Relaxed crystal structures

La2Sn2O7 (Fd-3m), relaxed in r2SCAN:
{"group": "Fd-3m", "origin": 2, "cell": {"a": 10.731}, "sites": [["La", "16c", 0, 0, 0], ["Sn", "16d", 0.5, 0.5, 0.5], ["O", "8a", 0.125, 0.125, 0.125], ["O", "48f", 0.42, 0.125, 0.125]]}

La2ZnO4 (P42/ncm), relaxed in r2SCAN:
{"group": "P4_2/ncm", "origin": 2, "cell": {"a": 5.605, "c": 12.557}, "sites": [["La", "8i", 0.9869, 0.9869, 0.3623], ["Zn", "4d", 0, 0, 0], ["O", "4a", 0.75, 0.25, 0], ["O", "4e", 0.25, 0.25, 0.9753], ["O", "8i", 0.0507, 0.0507, 0.1823]]}

LaPO4 (P21/c), relaxed in r2SCAN:
{"group": "P2_1/c", "cell": {"a": 6.505, "b": 7.095, "c": 8.292, "beta": 126.41}, "sites": [["La", "4e", 0.1821, 0.16, 0.2827], ["P", "4e", 0.3078, 0.6637, 0.1954], ["O", "4e", 0.1175, 0.6694, 0.6195], ["O", "4e", 0.1956, 0.5078, 0.2505], ["O", "4e", 0.3297, 0.6072, 0.0268], ["O", "4e", 0.4187, 0.2148, 0.1288]]}

La2Si3O9 (P63/m), relaxed in r2SCAN:
{"group": "P6_3/m", "cell": {"a": 6.783, "c": 10.15}, "sites": [["La", "4f", "1/3", "2/3", 0.0277], ["Si", "6h", 0.2743, 0.0409, 0.25], ["O", "6h", 0.0347, 0.794, 0.25], ["O", "12i", 0.043, 0.6369, 0.6173]]}

La4Ti3O12 (R-3), relaxed in r2SCAN:
{"group": "R-3", "cell": {"a": 5.562, "c": 26.224}, "sites": [["La", "6c", 0, 0, 0.1341], ["La", "6c", 0, 0, 0.2877], ["Ti", "3a", 0, 0, 0], ["Ti", "6c", 0, 0, 0.4244], ["O", "18f", -0.0011, 0.4403, 0.2921], ["O", "18f", 0.0054, 0.5701, 0.8778]]}

La4Ti3O12 (R-3), relaxed in HSEsol:
{"group": "R-3", "cell": {"a": 5.501, "c": 25.886}, "sites": [["La", "6c", 0, 0, 0.1341], ["La", "6c", 0, 0, 0.2875], ["Ti", "3a", 0, 0, 0], ["Ti", "6c", 0, 0, 0.4245], ["O", "18f", -0.0008, 0.4425, 0.2921], ["O", "18f", 0.0065, 0.5687, 0.8777]]}
